Relaxed surfaces of Sc3ZrN3 (Cm)

Miller indices refer to the conventional cell with roughly a = 10.6 Å, b = 3.2 Å, c = 5.5 Å, beta = 102.0°. A slab's termination, or an adsorbate's site, needn't be the most stable one. Unless it was free, the lattice is the bulk crystal's, which may come from another functional.

A (31-1) slab (15 N, 15 Sc and 5 Zr atoms), relaxed in PBEsol with the first 7 atoms held:
35
Lattice="6.3748 0 0 3.1297 6.3587 0 0 0 24.2089" pbc="T T F"
Sc 3.077 3.24 12.022
Sc 3.143 0.001 12.091
N 1.585 1.605 12.116
Sc 6.395 3.222 12.128
N 4.736 4.777 12.116
N 7.936 4.783 12.12
Zr 3.187 6.327 12.186
Sc 6.263 0.056 7.534
N 1.54 1.601 7.62
N 4.775 1.584 7.623
N 7.932 4.778 7.585
Sc 3.215 0.065 7.703
Zr 6.419 3.126 7.702
Sc 3.08 3.165 7.686
N 3.197 0.025 9.834
Sc 4.69 1.654 9.806
N 3.148 3.189 9.844
N 6.354 3.167 9.844
Sc 1.608 1.623 9.894
Zr 4.799 4.728 9.896
Sc 7.884 4.769 9.859
Sc 1.556 1.591 14.334
Sc 7.848 4.851 14.298
N 3.2 0.017 14.387
Zr 4.8 1.569 14.402
N 6.361 3.191 14.394
Sc 4.788 4.808 14.369
N 3.164 6.354 14.391
Sc 0.082 0.055 16.535
Sc 3.107 0.056 16.537
Sc 6.348 3.144 16.52
N 1.635 1.621 16.603
N 4.729 4.75 16.636
N 4.799 1.606 16.67
Zr 3.301 3.101 16.685

A (001) slab (9 N, 9 Sc and 3 Zr atoms), relaxed in PBEsol with the first 7 atoms held:
21
Lattice="3.2016 0 0 1.6008 5.2821 0 0 0 29.7782" pbc="T T F"
Zr 1.601 2.534 12.92
N 3.202 3.896 13.542
Sc 3.202 0.05 14.282
N 1.601 1.502 14.907
Sc 3.202 2.935 15.529
N 1.601 4.399 16.267
Sc 1.601 0.451 16.858
Zr 1.601 1.473 7.603
N 3.202 2.788 8.173
Sc 1.601 4.251 8.835
N 1.601 0.475 9.434
Sc 3.202 1.905 10.171
N 1.601 3.38 10.841
Sc 3.202 4.711 11.432
Zr 1.601 3.551 18.341
N 3.202 4.907 18.97
Sc 3.202 1.085 19.648
N 1.601 2.519 20.384
Sc 3.202 3.989 20.959
N 3.202 0.197 21.638
Sc 1.601 1.412 22.183

A (101) slab (15 N, 15 Sc and 5 Zr atoms), relaxed in PBEsol with the first 7 atoms held:
35
Lattice="3.2016 0 0 0 12.7763 0 0 0 24.0578" pbc="T T F"
Zr 0 3.331 12.03
N 1.601 4.828 12.016
N 1.601 8.022 12.026
Sc 0 9.583 11.982
N 1.601 11.223 12.029
Sc 0 12.681 11.998
Sc 0 6.442 12.076
Sc 0 6.344 7.512
N 1.601 8.002 7.536
Zr 0 0.186 7.648
N 1.601 1.635 7.553
Sc 0 3.267 7.647
N 1.601 4.869 7.589
Sc 0 9.413 7.571
N 0 0.039 9.747
N 0 9.604 9.748
Sc 1.601 1.63 9.797
N 0 3.251 9.784
Sc 1.601 4.708 9.79
Zr 1.601 8.089 9.811
Sc 1.601 11.204 9.826
Sc 1.601 4.793 14.235
Sc 1.601 7.931 14.206
Zr 1.601 11.296 14.238
N 0 0.029 14.263
Sc 1.601 1.631 14.281
N 0 3.221 14.299
N 0 6.459 14.3
Sc 0 3.033 16.442
Zr 0 6.586 16.417
Sc 0 12.761 16.422
N 1.601 1.644 16.475
N 1.601 8.021 16.513
Sc 0 9.689 16.496
N 1.601 11.203 16.489

A (201) slab (12 N, 12 Sc and 4 Zr atoms), relaxed in PBEsol with the first 12 atoms held:
28
Lattice="3.2016 0 0 1.6008 8.3013 0 0 0 27.9006" pbc="T T F"
N 1.601 1.531 11.372
Sc 1.601 8.242 11.769
N 3.202 6.75 12.233
Sc 1.601 5.242 12.708
N 3.202 3.672 13.085
Zr 1.601 2.234 13.503
Sc 3.202 7.228 14.397
N 1.601 5.832 14.821
Sc 3.202 4.241 15.217
N 1.601 2.75 15.682
Sc 3.202 1.242 16.156
N 3.202 7.972 16.534
Sc 1.601 6.835 7.588
N 3.202 5.509 7.917
Sc 1.601 3.912 8.34
N 3.202 2.564 8.852
Sc 1.601 0.991 9.225
N 1.601 7.698 9.583
Zr 3.202 6.24 10.078
Sc 3.202 2.931 10.977
Zr 1.601 6.536 16.922
Sc 1.601 3.238 17.807
N 3.202 1.839 18.318
Sc 1.601 0.175 18.73
N 1.601 6.969 19.083
Sc 3.202 5.547 19.556
N 1.601 3.99 19.962
Zr 3.202 2.579 20.283
